Relaxed crystal structures

K2PdAs2 (Cmcm), relaxed in HSE06:
{"group": "Cmcm", "cell": {"a": 6.582, "b": 14.369, "c": 6.076}, "sites": [["K", "4c", 0, 0.2065, 0.25], ["K", "4c", 0, 0.5801, 0.25], ["Pd", "4a", 0, 0, 0], ["As", "8g", 0.1819, 0.8891, 0.25]]}

Cs2Pd3S4 (Fmmm), relaxed in HSE06:
{"group": "Fmmm", "cell": {"a": 6.347, "b": 10.704, "c": 14.602}, "sites": [["Cs", "8i", 0, 0, 0.3391], ["Pd", "4a", 0, 0, 0], ["Pd", "8e", 0.25, 0.25, 0], ["S", "16m", 0, 0.1682, 0.1028]]}

Na2PdC2 (P-3m1), relaxed in HSE06:
{"group": "P-3m1", "cell": {"a": 4.475, "c": 5.255}, "sites": [["Na", "2d", "1/3", "2/3", 0.2817], ["Pd", "1a", 0, 0, 0], ["C", "2c", 0, 0, 0.3808]]}

Cs2Pd3Se4 (Fmmm), relaxed in HSE06:
{"group": "Fmmm", "cell": {"a": 6.578, "b": 11.15, "c": 14.856}, "sites": [["Cs", "8i", 0, 0, 0.3451], ["Pd", "4a", 0, 0, 0], ["Pd", "8e", 0.25, 0.25, 0], ["Se", "16m", 0, 0.1679, 0.1073]]}

KPd2O3 (R-3m), relaxed in HSE06:
{"group": "R-3m", "cell": {"a": 6.096, "c": 18.491}, "sites": [["K", "6c", 0, 0, 0.171], ["Pd", "3a", 0, 0, 0], ["Pd", "9e", 0.5, 0, 0], ["O", "18h", 0.1678, 0.8322, 0.7204]]}

K2PdS2 (Immm), relaxed in HSE06:
{"group": "Immm", "cell": {"a": 3.609, "b": 7.162, "c": 9.437}, "sites": [["K", "4i", 0, 0, 0.3095], ["Pd", "2b", 0, 0.5, 0.5], ["S", "4g", 0, 0.215, 0]]}

Li2PdO2 (Immm), relaxed in HSE06:
{"group": "Immm", "cell": {"a": 2.978, "b": 3.725, "c": 9.257}, "sites": [["Li", "4i", 0, 0, 0.2962], ["Pd", "2a", 0, 0, 0], ["O", "4j", 0.5, 0, 0.1489]]}

KNdPdO3 (C2/m), relaxed in HSE06:
{"group": "C2/m", "cell": {"a": 13.219, "b": 3.944, "c": 7.466, "beta": 105.07}, "sites": [["K", "4i", 0.1432, 0, 0.0647], ["Nd", "4i", 0.1497, 0, 0.5787], ["Pd", "4i", 0.4933, 0, 0.7215], ["O", "4i", 0.0066, 0, 0.305], ["O", "4i", 0.3326, 0, 0.6315], ["O", "4i", 0.3491, 0, 0.2227]]}

Cs2PdBi2 (Cmcm), relaxed in HSE06:
{"group": "Cmcm", "cell": {"a": 7.887, "b": 15.242, "c": 7.05}, "sites": [["Cs", "4c", 0, 0.1952, 0.25], ["Cs", "4c", 0, 0.6043, 0.25], ["Pd", "4a", 0, 0, 0], ["Bi", "8g", 0.1859, 0.9002, 0.25]]}

Cs2PdAs2 (Cmcm), relaxed in HSE06:
{"group": "Cmcm", "cell": {"a": 7.154, "b": 15.137, "c": 6.437}, "sites": [["Cs", "4c", 0, 0.2084, 0.25], ["Cs", "4c", 0, 0.5848, 0.25], ["Pd", "4a", 0, 0, 0], ["As", "8g", 0.167, 0.9003, 0.25]]}

Pd2OCl2 (I41/amd), relaxed in HSE06:
{"group": "I4_1/amd", "origin": 2, "cell": {"a": 6.381, "c": 9.919}, "sites": [["Pd", "8c", 0, 0, 0], ["O", "4a", 0, 0.75, 0.125], ["Cl", "8e", 0, 0.25, 0.1699]]}
